Relaxed crystal structures

YbPO4 (I41/a), relaxed in r2SCAN:
{"group": "I4_1/a", "origin": 2, "cell": {"a": 4.782, "c": 11.012}, "sites": [["Yb", "4a", 0, 0.25, 0.125], ["P", "4b", 0, 0.25, 0.625], ["O", "16f", 0.1277, 0.0076, 0.6998]]}

YbPO4 (I41/amd), relaxed in r2SCAN:
{"group": "I4_1/amd", "origin": 2, "cell": {"a": 6.831, "c": 5.971}, "sites": [["Yb", "4a", 0, 0.75, 0.125], ["P", "4b", 0, 0.25, 0.375], ["O", "16h", 0, 0.0741, 0.2136]]}

YbAsO4 (I41/amd), relaxed in r2SCAN:
{"group": "I4_1/amd", "origin": 2, "cell": {"a": 6.994, "c": 6.241}, "sites": [["Yb", "4a", 0, 0.75, 0.125], ["As", "4b", 0, 0.25, 0.375], ["O", "16h", 0, 0.0676, 0.1982]]}

YbPO4 (Cmcm), relaxed in r2SCAN:
{"group": "Cmcm", "cell": {"a": 5.38, "b": 8.086, "c": 7.175}, "sites": [["Yb", "4a", 0, 0, 0], ["P", "4c", 0, 0.3619, 0.25], ["O", "8f", 0, 0.2607, 0.0716], ["O", "8g", 0.2378, 0.4722, 0.25]]}

YbSbO4 (I41/amd), relaxed in r2SCAN:
{"group": "I4_1/amd", "origin": 2, "cell": {"a": 7.13, "c": 6.704}, "sites": [["Yb", "4a", 0, 0.75, 0.125], ["Sb", "4b", 0, 0.25, 0.375], ["O", "16h", 0, 0.0608, 0.1814]]}

YbSbO4 (P2/c), relaxed in r2SCAN:
{"group": "P2/c", "cell": {"a": 5.05, "b": 5.632, "c": 5.29, "beta": 95.39}, "sites": [["Yb", "2f", 0.5, 0.6925, 0.25], ["Sb", "2e", 0, 0.1682, 0.25], ["O", "4g", 0.2166, 0.9117, 0.4573], ["O", "4g", 0.2573, 0.392, 0.3966]]}

YbSbO4 (I41md), relaxed in HSE06:
{"group": "I4_1md", "cell": {"a": 6.851, "c": 6.6}, "sites": [["Yb", "4a", 0, 0, 0], ["Sb", "4a", 0, 0, 0.4845], ["O", "8b", 0, 0.1891, 0.2707], ["O", "8b", 0, 0.1917, 0.7182]]}

YbSbO4 (Cmmm), relaxed in HSE06:
{"group": "Cmmm", "cell": {"a": 6.778, "b": 7.109, "c": 3.216}, "sites": [["Yb", "2a", 0, 0, 0], ["Sb", "2c", 0.5, 0, 0.5], ["O", "4h", 0.2154, 0, 0.5], ["O", "4i", 0, 0.3207, 0]]}

YbBiO4 (P2/c), relaxed in r2SCAN:
{"group": "P2/c", "cell": {"a": 5.208, "b": 5.42, "c": 5.402, "beta": 93.14}, "sites": [["Yb", "2f", 0.5, 0.7397, 0.25], ["Bi", "2e", 0, 0.2263, 0.25], ["O", "4g", 0.251, 0.955, 0.5271], ["O", "4g", 0.2567, 0.4496, 0.4397]]}

YbBiO4 (Fddd), relaxed in r2SCAN:
{"group": "Fddd", "origin": 2, "cell": {"a": 7.201, "b": 7.873, "c": 10.529}, "sites": [["Yb", "8a", 0.125, 0.125, 0.125], ["Bi", "8b", 0.125, 0.125, 0.625], ["O", "32h", 0.1023, 0.3606, 0.0015]]}

YbBiO4 (I41/a), relaxed in HSE06:
{"group": "I4_1/a", "origin": 2, "cell": {"a": 5.267, "c": 11.037}, "sites": [["Yb", "4a", 0, 0.25, 0.125], ["Bi", "4b", 0, 0.25, 0.625], ["O", "16f", 0.1994, 0.9923, 0.7199]]}

YbAsO4 (Cmcm), relaxed in HSE06:
{"group": "Cmcm", "cell": {"a": 5.622, "b": 8.456, "c": 7.218}, "sites": [["Yb", "4a", 0, 0, 0], ["As", "4c", 0, 0.3566, 0.25], ["O", "8f", 0, 0.2521, 0.0558], ["O", "8g", 0.2498, 0.4714, 0.25]]}

YbSbO4 (Pnc2), relaxed in HSE06:
{"group": "Pnc2", "cell": {"a": 5.365, "b": 4.967, "c": 5.612}, "sites": [["Yb", "2b", 0.5, 0, 0.822], ["Sb", "2a", 0, 0, 0.1866], ["O", "4c", 0.1552, 0.2505, 0.4233], ["O", "4c", 0.3046, 0.6896, 0.633]]}

YbAsO4 (I41/a), relaxed in r2SCAN:
{"group": "I4_1/a", "origin": 2, "cell": {"a": 4.952, "c": 11.042}, "sites": [["Yb", "4a", 0, 0.25, 0.125], ["As", "4b", 0, 0.25, 0.625], ["O", "16f", 0.1501, -0.0021, 0.7049]]}
